Relaxed crystal structures

RbCuCoF7 (P21), relaxed in r2SCAN+U:
{"group": "P2_1", "cell": {"a": 5.217, "b": 5.263, "c": 9.89, "beta": 90.46}, "sites": [["Rb", "2a", 0.7736, 0.02, 0.0011], ["Co", "2a", 0.7462, 0.5101, 0.3171], ["Cu", "2a", 0.2487, 0.0102, 0.3132], ["F", "2a", 0.8303, 0.4924, 0.4979], ["F", "2a", 0.6944, 0.5233, 0.135], ["F", "2a", 0.303, 0.0242, 0.1287], ["F", "2a", 0.4392, 0.3104, 0.3421], ["F", "2a", 0.947, 0.2034, 0.2824], ["F", "2a", 0.0557, 0.711, 0.2821], ["F", "2a", 0.5486, 0.8166, 0.3421]]}

KCuCoF7 (P21), relaxed in r2SCAN+U:
{"group": "P2_1", "cell": {"a": 5.156, "b": 5.222, "c": 9.784, "beta": 92.53}, "sites": [["K", "2a", 0.7617, 0.025, 0.0287], ["Co", "2a", 0.7315, 0.5282, 0.3166], ["Cu", "2a", 0.2349, 0.0292, 0.3118], ["F", "2a", 0.8414, 0.5061, 0.498], ["F", "2a", 0.6521, 0.5398, 0.1339], ["F", "2a", 0.2852, 0.052, 0.1256], ["F", "2a", 0.4228, 0.332, 0.3489], ["F", "2a", 0.9251, 0.2172, 0.2786], ["F", "2a", 0.0408, 0.7278, 0.2732], ["F", "2a", 0.5416, 0.84, 0.344]]}

RbCuCoF7 (P-1), relaxed in r2SCAN+U:
{"group": "P-1", "cell": {"a": 5.208, "b": 5.26, "c": 9.88, "alpha": 91.64, "beta": 90.5, "gamma": 90.07}, "sites": [["Rb", "2i", 0.775, 0.7493, 0.0016], ["Co", "2i", 0.7458, 0.2579, 0.3175], ["Cu", "2i", 0.2486, 0.758, 0.3138], ["F", "2i", 0.8351, 0.2504, 0.4979], ["F", "2i", 0.6913, 0.2617, 0.1355], ["F", "2i", 0.3056, 0.7636, 0.1293], ["F", "2i", 0.4386, 0.0601, 0.3449], ["F", "2i", 0.9466, 0.9492, 0.2815], ["F", "2i", 0.0556, 0.4569, 0.2808], ["F", "2i", 0.5486, 0.5662, 0.3442]]}

KCuCoF7 (Pc), relaxed in r2SCAN+U:
{"group": "Pc", "cell": {"a": 9.729, "b": 5.1, "c": 5.224, "beta": 89.07}, "sites": [["K", "2a", 0.005, 0.7717, 0.025], ["Co", "2a", 0.3201, 0.747, 0.5265], ["Cu", "2a", 0.6923, 0.7499, 0.4992], ["F", "2a", 0.5052, 0.8475, 0.488], ["F", "2a", 0.1366, 0.6735, 0.5628], ["F", "2a", 0.8787, 0.6876, 0.5081], ["F", "2a", 0.3604, 0.4325, 0.34], ["F", "2a", 0.2743, 0.9322, 0.2134], ["F", "2a", 0.6609, 0.4467, 0.3007], ["F", "2a", 0.7305, 0.9466, 0.1978]]}

KCuCoF7 (Imma), relaxed in r2SCAN+U:
{"group": "Imma", "cell": {"a": 7.219, "b": 10.439, "c": 7.362}, "sites": [["K", "4d", 0.25, 0.25, 0.75], ["Cu", "4c", 0.25, 0.25, 0.25], ["Co", "4b", 0, 0, 0.5], ["F", "4e", 0, 0.25, 0.1575], ["F", "8h", 0, 0.4281, 0.7209], ["F", "16j", 0.1924, 0.3755, 0.4258]]}

RbCuCoF7 (Imma), relaxed in r2SCAN+U:
{"group": "Imma", "cell": {"a": 7.241, "b": 10.64, "c": 7.472}, "sites": [["Rb", "4d", 0.25, 0.25, 0.75], ["Cu", "4c", 0.25, 0.25, 0.25], ["Co", "4b", 0, 0, 0.5], ["F", "4e", 0, 0.25, 0.1573], ["F", "8h", 0, 0.436, 0.7199], ["F", "16j", 0.1893, 0.3745, 0.4225]]}

RbCuCoF7 (Pm), relaxed in r2SCAN+U:
{"group": "Pm", "cell": {"a": 5.253, "b": 9.901, "c": 5.205, "beta": 90.06}, "sites": [["Rb", "1a", 0.02, 0, 0.774], ["Rb", "1a", 0.5204, 0, 0.2264], ["Co", "2c", 0.5088, 0.315, 0.7424], ["Cu", "2c", 0.0087, 0.316, 0.2453], ["F", "1b", 0.4896, 0.5, 0.8228], ["F", "1b", 0.9897, 0.5, 0.1578], ["F", "2c", 0.5241, 0.1331, 0.6957], ["F", "2c", 0.0239, 0.1314, 0.3049], ["F", "2c", 0.3106, 0.3438, 0.4369], ["F", "2c", 0.2024, 0.2826, 0.9431], ["F", "2c", 0.7077, 0.2826, 0.0534], ["F", "2c", 0.8145, 0.3434, 0.5468]]}
